Relaxed structures: In0.1875Ga0.8125As0.25Sb0.75/In0.1875Al0.8125As0.1875Sb0.8125 on GaSb(001)

Each layer is strained to the substrate's lattice, and an alloy is one quasirandom cell.

A superlattice of the two layers (Al19As10Ga19In10Sb38), relaxed in r2SCAN:
96
Lattice="8.6394 0 0 0 8.6394 0 0 0 36.6048" pbc="T T T"
Ga 0.057 4.188 0.63
In 0.127 0.113 0.735
Ga 4.272 4.264 0.74
Ga 4.176 0.066 0.86
Sb 6.509 4.196 2.123
Sb 6.424 0.123 2.249
Sb 2.141 4.283 2.27
As 2.204 0.057 2.384
In 6.48 6.442 3.741
Ga 2.173 6.557 3.704
Ga 2.109 2.114 3.812
Ga 6.56 2.199 3.836
As 0.015 2.236 5.197
Sb 4.329 2.163 5.294
Sb 0.105 6.407 5.312
Sb 4.232 6.493 5.37
In 0.005 0.134 6.784
Ga 0.035 4.184 6.754
Ga 4.298 4.289 6.828
Ga 4.312 0.045 6.865
Sb 2.163 4.25 8.339
Sb 6.483 4.274 8.316
Sb 6.411 0.042 8.434
Sb 2.226 0.056 8.446
Ga 2.179 6.441 9.803
Ga 6.457 6.454 9.829
Ga 2.186 2.191 9.983
Ga 6.446 2.183 9.986
As 0.021 2.233 11.26
Sb 0.01 6.401 11.278
As 4.287 2.158 11.358
Sb 4.304 6.473 11.384
Ga 0.02 4.205 12.733
In 0.098 0.1 12.813
Ga 4.218 0.132 12.839
Ga 4.308 4.183 12.766
Sb 6.489 4.184 14.238
Sb 6.402 0.137 14.325
Sb 2.162 4.293 14.282
As 2.238 0.053 14.365
Ga 2.208 6.571 15.711
Ga 2.116 2.103 15.795
In 6.427 6.458 15.822
Ga 6.558 2.184 15.943
As 0.064 2.211 17.232
Sb 4.28 2.154 17.341
Sb 0.125 6.423 17.301
Sb 4.191 6.508 17.472
Al 0.079 4.185 18.739
In 0.063 0.109 18.837
Al 4.253 4.272 18.904
Al 4.255 0.071 18.977
Sb 6.523 4.198 20.264
Sb 6.439 0.136 20.443
Sb 2.12 4.261 20.462
Sb 2.194 0.05 20.645
In 6.46 6.437 21.915
Al 6.57 2.225 22.047
Al 2.17 6.413 22.022
Al 2.061 2.227 22.163
As 8.596 2.294 23.5
Sb 4.354 2.206 23.562
Sb 0.041 6.363 23.554
Sb 4.272 6.44 23.653
In 8.632 0.103 24.989
Al 4.321 0.041 25.097
Al 8.539 4.212 25.088
Al 4.431 4.279 25.198
Sb 2.14 4.273 26.572
As 6.509 4.271 26.578
Sb 2.203 0.048 26.682
Sb 6.431 0.024 26.68
Al 6.472 6.334 28
Al 6.555 2.285 28.11
Al 2.175 6.442 28.098
Al 2.066 2.205 28.209
As 8.612 2.278 29.532
Sb 8.612 6.365 29.547
Sb 4.33 2.195 29.613
Sb 4.355 6.443 29.644
In 8.616 0.092 31.036
Al 4.333 0.032 31.146
Al 8.633 4.206 31.089
Al 4.322 4.287 31.207
Sb 2.203 0.021 32.728
Sb 6.427 0.127 32.738
Sb 6.505 4.202 32.693
Sb 2.131 4.289 32.686
Al 2.175 6.459 34.22
Al 2.072 2.174 34.285
In 6.454 6.48 34.291
Al 6.563 2.172 34.399
As 0.047 2.218 35.715
Sb 4.264 2.14 35.808
Sb 0.108 6.409 35.826
Sb 4.202 6.503 35.943
